Relaxed structures from a DFT study of Al(CH3)3 adsorbed on Al-terminated RuAl(100) precovered with 22.3 Ru per nm²

They can include metastable forms and reference structures, such as a clean host or a free molecule. Learned potentials proposed many of the starting structures, and made any amorphous part.

A slab (Al49C3H9Ru60, net moment 6.8 μB), relaxed in rev-vdW-DF2 with the first 48 atoms held:
121
Lattice="10.7907 0 0 -4.1503 9.9606 0 0 0 27.5" pbc="T T F"
Al 0 0 6
Al 4.15 0.83 6
Al 8.3 1.66 6
Al 1.66 2.49 6
Al 5.81 3.32 6
Al -0.83 4.15 6
Al 3.32 4.98 6
Al 7.471 5.81 6
Al 0.83 6.64 6
Al 4.98 7.471 6
Al -1.66 8.3 6
Al 2.49 9.131 6
Ru 2.075 0.415 7.496
Ru 6.225 1.245 7.496
Ru -0.415 2.075 7.496
Ru 3.735 2.905 7.496
Ru 7.886 3.735 7.496
Ru 1.245 4.565 7.496
Ru 5.395 5.395 7.496
Ru -1.245 6.225 7.496
Ru 2.905 7.056 7.496
Ru 7.055 7.886 7.496
Ru 0.415 8.716 7.496
Ru 4.565 9.546 7.496
Al 0 0 8.993
Al 4.15 0.83 8.993
Al 8.3 1.66 8.993
Al 1.66 2.49 8.993
Al 5.81 3.32 8.993
Al -0.83 4.15 8.993
Al 3.32 4.98 8.993
Al 7.471 5.81 8.993
Al 0.83 6.64 8.993
Al 4.98 7.471 8.993
Al -1.66 8.3 8.993
Al 2.49 9.131 8.993
Ru 2.075 0.415 10.489
Ru 6.225 1.245 10.489
Ru -0.415 2.075 10.489
Ru 3.735 2.905 10.489
Ru 7.886 3.735 10.489
Ru 1.245 4.565 10.489
Ru 5.395 5.395 10.489
Ru -1.245 6.225 10.489
Ru 2.905 7.056 10.489
Ru 7.055 7.886 10.489
Ru 0.415 8.716 10.489
Ru 4.565 9.546 10.489
Al 4.151 0.832 11.97
Al 8.297 1.662 11.97
Al 1.663 2.49 11.969
Al 5.81 3.32 11.973
Al -0.836 4.154 11.968
Al 3.323 4.978 11.971
Al 7.472 5.81 11.974
Al 0.827 6.642 11.971
Al 4.987 7.466 11.968
Al -1.661 8.298 11.972
Al 2.487 9.133 11.967
Al -4.148 9.958 11.97
Ru 2.079 0.414 13.48
Ru 6.222 1.243 13.491
Ru -0.415 2.078 13.472
Ru 3.735 2.904 13.492
Ru 7.882 3.735 13.493
Ru 1.24 4.565 13.48
Ru 5.399 5.394 13.493
Ru -1.245 6.226 13.492
Ru 2.91 7.061 13.473
Ru 7.059 7.885 13.49
Ru 0.413 8.719 13.486
Ru 4.563 9.539 13.472
Al -0.006 0.014 14.885
Al 4.143 0.831 14.912
Al 8.306 1.637 14.885
Al 1.656 2.482 14.898
Al 5.807 3.32 14.908
Al -0.832 4.148 14.894
Al 3.307 4.988 14.884
Al 7.472 5.81 14.923
Al 0.85 6.649 14.891
Al 4.981 7.473 14.899
Al -1.655 8.305 14.906
Al 2.491 9.128 14.901
Ru 6.244 1.241 16.547
Ru -0.431 2.086 16.519
Ru 3.714 2.932 16.546
Ru 7.904 3.668 16.539
Ru 1.239 4.568 16.541
Ru 5.341 5.406 16.545
Ru -1.194 6.234 16.536
Ru 2.922 7.065 16.544
Ru 7.054 7.952 16.505
Ru 2.05 0.386 16.562
Ru 0.408 8.711 16.551
Ru 4.581 9.516 16.552
Ru 7.462 5.816 17.883
Ru 4.156 0.856 17.986
Ru 8.306 1.631 18.032
Ru 1.645 2.5 18.004
Ru 5.801 3.313 18
Ru -0.823 4.145 18.014
Ru 3.284 4.988 18.025
Ru 0.86 6.642 18.018
Ru 2.48 9.139 18.02
Ru 10.756 0.064 18.078
Ru 4.997 7.446 18.12
Ru -1.64 8.273 18.115
Al 7.051 7.919 19.432
H -0.872 7.901 20.033
C -0.119 0.314 20.202
C 5.052 7.33 20.312
H 9.692 0.78 20.401
H 0.683 1.029 20.447
C -1.925 7.95 20.44
H 4.645 6.324 20.479
H 4.342 8.107 20.63
H -1.985 7.009 21.006
H 6.611 9.464 20.959
H 5.882 7.38 21.069
H -1.935 8.823 21.108

A slab (Al49C3H9Ru60, net moment 1.8 μB), relaxed in rev-vdW-DF2 with the first 48 atoms held:
121
Lattice="10.7907 0 0 -4.1503 9.9606 0 0 0 27.5" pbc="T T F"
Al 0 0 6
Al 4.15 0.83 6
Al 8.3 1.66 6
Al 1.66 2.49 6
Al 5.81 3.32 6
Al -0.83 4.15 6
Al 3.32 4.98 6
Al 7.471 5.81 6
Al 0.83 6.64 6
Al 4.98 7.471 6
Al -1.66 8.3 6
Al 2.49 9.131 6
Ru 2.075 0.415 7.496
Ru 6.225 1.245 7.496
Ru -0.415 2.075 7.496
Ru 3.735 2.905 7.496
Ru 7.886 3.735 7.496
Ru 1.245 4.565 7.496
Ru 5.395 5.395 7.496
Ru -1.245 6.225 7.496
Ru 2.905 7.056 7.496
Ru 7.055 7.886 7.496
Ru 0.415 8.716 7.496
Ru 4.565 9.546 7.496
Al 0 0 8.993
Al 4.15 0.83 8.993
Al 8.3 1.66 8.993
Al 1.66 2.49 8.993
Al 5.81 3.32 8.993
Al -0.83 4.15 8.993
Al 3.32 4.98 8.993
Al 7.471 5.81 8.993
Al 0.83 6.64 8.993
Al 4.98 7.471 8.993
Al -1.66 8.3 8.993
Al 2.49 9.131 8.993
Ru 2.075 0.415 10.489
Ru 6.225 1.245 10.489
Ru -0.415 2.075 10.489
Ru 3.735 2.905 10.489
Ru 7.886 3.735 10.489
Ru 1.245 4.565 10.489
Ru 5.395 5.395 10.489
Ru -1.245 6.225 10.489
Ru 2.905 7.056 10.489
Ru 7.055 7.886 10.489
Ru 0.415 8.716 10.489
Ru 4.565 9.546 10.489
Al 4.114 0.857 11.972
Al 8.312 1.648 11.967
Al 1.66 2.492 11.993
Al 5.797 3.333 11.967
Al -0.793 4.127 11.976
Al 3.323 4.983 11.983
Al 7.478 5.807 11.952
Al 0.845 6.633 11.967
Al 4.982 7.47 11.96
Al -1.678 8.304 11.966
Al 2.485 9.136 11.95
Al 6.637 9.956 11.983
Ru 6.188 1.26 13.441
Ru 7.924 3.722 13.446
Ru 0.384 8.748 13.44
Ru 2.046 0.421 13.53
Ru -0.4 2.05 13.534
Ru 3.719 2.929 13.536
Ru 1.273 4.558 13.543
Ru 5.423 5.413 13.485
Ru -1.219 6.195 13.453
Ru 2.917 7.086 13.478
Ru 7.045 7.855 13.487
Ru 4.542 9.526 13.482
Al 8.256 1.645 14.83
Al 5.857 3.327 14.83
Al 7.562 5.749 14.848
Al 0.828 6.693 14.814
Al -1.657 8.267 14.828
Al 2.396 9.193 14.836
Al 4.104 0.86 14.934
Al -0.794 4.11 14.942
Al 3.394 5.094 14.902
Al 4.984 7.47 14.944
Al 6.57 9.85 14.91
Al 1.661 2.48 14.993
Ru 6.215 1.352 16.501
Ru 7.879 3.594 16.542
Ru 5.696 5.291 16.547
Ru -1.118 6.273 16.508
Ru 2.701 7.286 16.527
Ru 0.311 8.691 16.517
Ru 4.249 9.638 16.544
Ru 1.882 0.139 16.6
Ru -0.588 1.784 16.573
Ru 3.906 3.177 16.557
Ru 1.426 4.844 16.572
Ru 7.262 7.657 16.56
Ru 1.653 2.501 17.527
Ru 4.982 7.465 17.592
Ru 3.986 0.966 17.726
Ru -0.648 4.04 17.67
Ru 3.527 5.294 17.899
Ru 6.407 9.635 17.952
Ru 7.747 5.657 18.077
Ru 0.808 6.785 18.127
Ru -1.631 8.135 18.126
Ru 8.209 1.589 18.156
Ru 5.93 3.385 18.196
Ru 2.218 9.241 18.16
Al 5.865 1.272 19.462
C 8.725 1.539 20.198
H 5.578 4.018 20.191
H 9.632 0.908 20.276
H 8.999 2.577 20.45
C 2.023 9.218 20.351
C 5.653 2.966 20.584
H 1.201 8.52 20.562
H 3 8.764 20.578
H 8.01 1.168 20.95
H 6.056 0.045 21.146
H 4.688 2.825 21.095
H 6.485 2.996 21.302

A slab (Al49C3H9Ru60, net moment 6.7 μB), relaxed in rev-vdW-DF2 with the first 48 atoms held:
121
Lattice="10.7907 0 0 -4.1503 9.9606 0 0 0 27.5" pbc="T T F"
Al 0 0 6
Al 4.15 0.83 6
Al 8.3 1.66 6
Al 1.66 2.49 6
Al 5.81 3.32 6
Al -0.83 4.15 6
Al 3.32 4.98 6
Al 7.471 5.81 6
Al 0.83 6.64 6
Al 4.98 7.471 6
Al -1.66 8.3 6
Al 2.49 9.131 6
Ru 2.075 0.415 7.496
Ru 6.225 1.245 7.496
Ru -0.415 2.075 7.496
Ru 3.735 2.905 7.496
Ru 7.886 3.735 7.496
Ru 1.245 4.565 7.496
Ru 5.395 5.395 7.496
Ru -1.245 6.225 7.496
Ru 2.905 7.056 7.496
Ru 7.055 7.886 7.496
Ru 0.415 8.716 7.496
Ru 4.565 9.546 7.496
Al 0 0 8.993
Al 4.15 0.83 8.993
Al 8.3 1.66 8.993
Al 1.66 2.49 8.993
Al 5.81 3.32 8.993
Al -0.83 4.15 8.993
Al 3.32 4.98 8.993
Al 7.471 5.81 8.993
Al 0.83 6.64 8.993
Al 4.98 7.471 8.993
Al -1.66 8.3 8.993
Al 2.49 9.131 8.993
Ru 2.075 0.415 10.489
Ru 6.225 1.245 10.489
Ru -0.415 2.075 10.489
Ru 3.735 2.905 10.489
Ru 7.886 3.735 10.489
Ru 1.245 4.565 10.489
Ru 5.395 5.395 10.489
Ru -1.245 6.225 10.489
Ru 2.905 7.056 10.489
Ru 7.055 7.886 10.489
Ru 0.415 8.716 10.489
Ru 4.565 9.546 10.489
Al -0.001 0 11.972
Al 4.15 0.831 11.97
Al 8.303 1.659 11.969
Al 1.659 2.491 11.97
Al 5.809 3.32 11.97
Al -0.829 4.15 11.971
Al 3.319 4.981 11.97
Al 7.47 5.812 11.971
Al 0.83 6.64 11.971
Al 4.98 7.471 11.972
Al -1.662 8.3 11.971
Al 2.492 9.129 11.969
Ru 2.075 0.418 13.483
Ru 6.227 1.244 13.478
Ru -0.412 2.077 13.486
Ru 3.731 2.908 13.479
Ru 7.885 3.736 13.481
Ru 1.246 4.565 13.484
Ru 5.393 5.395 13.483
Ru -1.244 6.225 13.488
Ru 2.905 7.052 13.486
Ru 7.053 7.887 13.492
Ru 0.414 8.716 13.481
Ru 4.568 9.544 13.49
Al 0.011 0.004 14.907
Al 4.15 0.841 14.896
Al 8.3 1.664 14.892
Al 1.663 2.493 14.912
Al 5.8 3.317 14.896
Al -0.826 4.156 14.902
Al 3.319 4.977 14.912
Al 7.465 5.807 14.894
Al 0.827 6.635 14.902
Al 4.981 7.459 14.907
Al -1.659 8.307 14.894
Al 2.487 9.13 14.892
Ru 6.225 1.245 16.512
Ru -0.444 2.091 16.523
Ru 3.729 2.91 16.532
Ru 7.862 3.738 16.537
Ru -1.262 6.236 16.546
Ru 2.88 7.076 16.523
Ru 7.076 7.871 16.549
Ru 0.404 8.737 16.537
Ru 4.568 9.543 16.542
Ru 2.128 0.425 16.557
Ru 1.256 4.558 16.57
Ru 5.407 5.344 16.557
Ru 0.01 0.001 17.976
Ru 8.292 1.66 17.992
Ru -0.858 4.162 18.008
Ru 7.48 5.81 18.027
Ru 0.809 6.662 18.008
Ru 4.983 7.461 17.977
Ru -1.656 8.292 18.027
Ru 2.487 9.138 17.992
Ru 4.189 0.821 18.1
Ru 1.587 2.439 18.086
Ru 5.834 3.288 18.1
Ru 3.34 5.068 18.086
Al 3.559 3.023 19.384
H 5.279 0.81 19.931
H 6.265 2.285 19.926
C 5.194 1.935 20.041
C 1.59 2.373 20.277
C 3.401 5.092 20.276
H 4.161 5.867 20.45
H 1.169 1.372 20.45
H 0.88 3.153 20.585
H 2.407 5.446 20.585
H 2.416 2.417 21.036
H 3.679 4.313 21.036
H 4.973 2.085 21.116

A slab (Al49C3H9Ru60, net moment 6.7 μB), relaxed in rev-vdW-DF2 with the first 48 atoms held:
121
Lattice="10.7907 0 0 -4.1503 9.9606 0 0 0 27.5" pbc="T T F"
Al 0 0 6
Al 4.15 0.83 6
Al 8.3 1.66 6
Al 1.66 2.49 6
Al 5.81 3.32 6
Al -0.83 4.15 6
Al 3.32 4.98 6
Al 7.471 5.81 6
Al 0.83 6.64 6
Al 4.98 7.471 6
Al -1.66 8.3 6
Al 2.49 9.131 6
Ru 2.075 0.415 7.496
Ru 6.225 1.245 7.496
Ru -0.415 2.075 7.496
Ru 3.735 2.905 7.496
Ru 7.886 3.735 7.496
Ru 1.245 4.565 7.496
Ru 5.395 5.395 7.496
Ru -1.245 6.225 7.496
Ru 2.905 7.056 7.496
Ru 7.055 7.886 7.496
Ru 0.415 8.716 7.496
Ru 4.565 9.546 7.496
Al 0 0 8.993
Al 4.15 0.83 8.993
Al 8.3 1.66 8.993
Al 1.66 2.49 8.993
Al 5.81 3.32 8.993
Al -0.83 4.15 8.993
Al 3.32 4.98 8.993
Al 7.471 5.81 8.993
Al 0.83 6.64 8.993
Al 4.98 7.471 8.993
Al -1.66 8.3 8.993
Al 2.49 9.131 8.993
Ru 2.075 0.415 10.489
Ru 6.225 1.245 10.489
Ru -0.415 2.075 10.489
Ru 3.735 2.905 10.489
Ru 7.886 3.735 10.489
Ru 1.245 4.565 10.489
Ru 5.395 5.395 10.489
Ru -1.245 6.225 10.489
Ru 2.905 7.056 10.489
Ru 7.055 7.886 10.489
Ru 0.415 8.716 10.489
Ru 4.565 9.546 10.489
Al 4.15 0.831 11.972
Al 8.298 1.661 11.97
Al 1.663 2.489 11.968
Al 5.809 3.319 11.972
Al -0.831 4.154 11.97
Al 3.321 4.979 11.971
Al 7.472 5.812 11.971
Al 0.828 6.64 11.971
Al 4.984 7.469 11.968
Al -1.661 8.3 11.972
Al 2.486 9.134 11.969
Al -4.148 9.959 11.97
Ru 2.075 0.414 13.488
Ru 6.225 1.246 13.486
Ru -0.413 2.077 13.476
Ru 3.734 2.905 13.489
Ru 7.884 3.738 13.482
Ru 1.245 4.561 13.484
Ru 5.399 5.395 13.485
Ru -1.247 6.225 13.493
Ru 2.909 7.059 13.476
Ru 7.055 7.884 13.492
Ru 0.413 8.717 13.488
Ru 4.564 9.542 13.475
Al 10.775 0 14.892
Al 4.147 0.83 14.914
Al 8.315 1.659 14.889
Al 1.657 2.488 14.899
Al 5.81 3.324 14.903
Al -0.838 4.144 14.903
Al 3.321 4.994 14.893
Al 7.471 5.804 14.912
Al 0.841 6.636 14.887
Al 4.98 7.47 14.903
Al -1.659 8.304 14.904
Al 2.495 9.129 14.897
Ru 2.027 0.415 16.541
Ru 6.269 1.251 16.493
Ru -0.408 2.065 16.532
Ru 3.735 2.933 16.541
Ru 1.248 4.567 16.541
Ru 5.388 5.392 16.549
Ru -1.22 6.23 16.542
Ru 2.912 7.063 16.54
Ru 7.05 7.903 16.547
Ru 0.439 8.694 16.54
Ru 7.862 3.699 16.56
Ru 4.541 9.553 16.556
Ru 4.17 0.829 17.939
Ru 1.653 2.502 18.019
Ru -0.822 4.152 17.997
Ru 3.306 4.997 18.018
Ru 7.488 5.828 17.984
Ru 0.846 6.622 18.017
Ru 4.993 7.466 18.02
Ru -1.66 8.297 18.005
Ru 6.626 9.956 18.032
Ru 8.346 1.66 18.091
Ru 5.774 3.317 18.101
Ru 2.466 9.116 18.104
Al 6.231 1.243 19.386
C 8.458 1.69 20.241
C 5.667 3.31 20.282
C 2.355 9.079 20.285
H 4.676 3.76 20.442
H 1.612 8.285 20.445
H 9.205 0.92 20.489
H 8.85 2.691 20.478
H 6.472 3.984 20.608
H 3.357 8.763 20.613
H 7.645 1.531 20.991
H 5.663 2.472 21.03
H 2.033 9.853 21.032
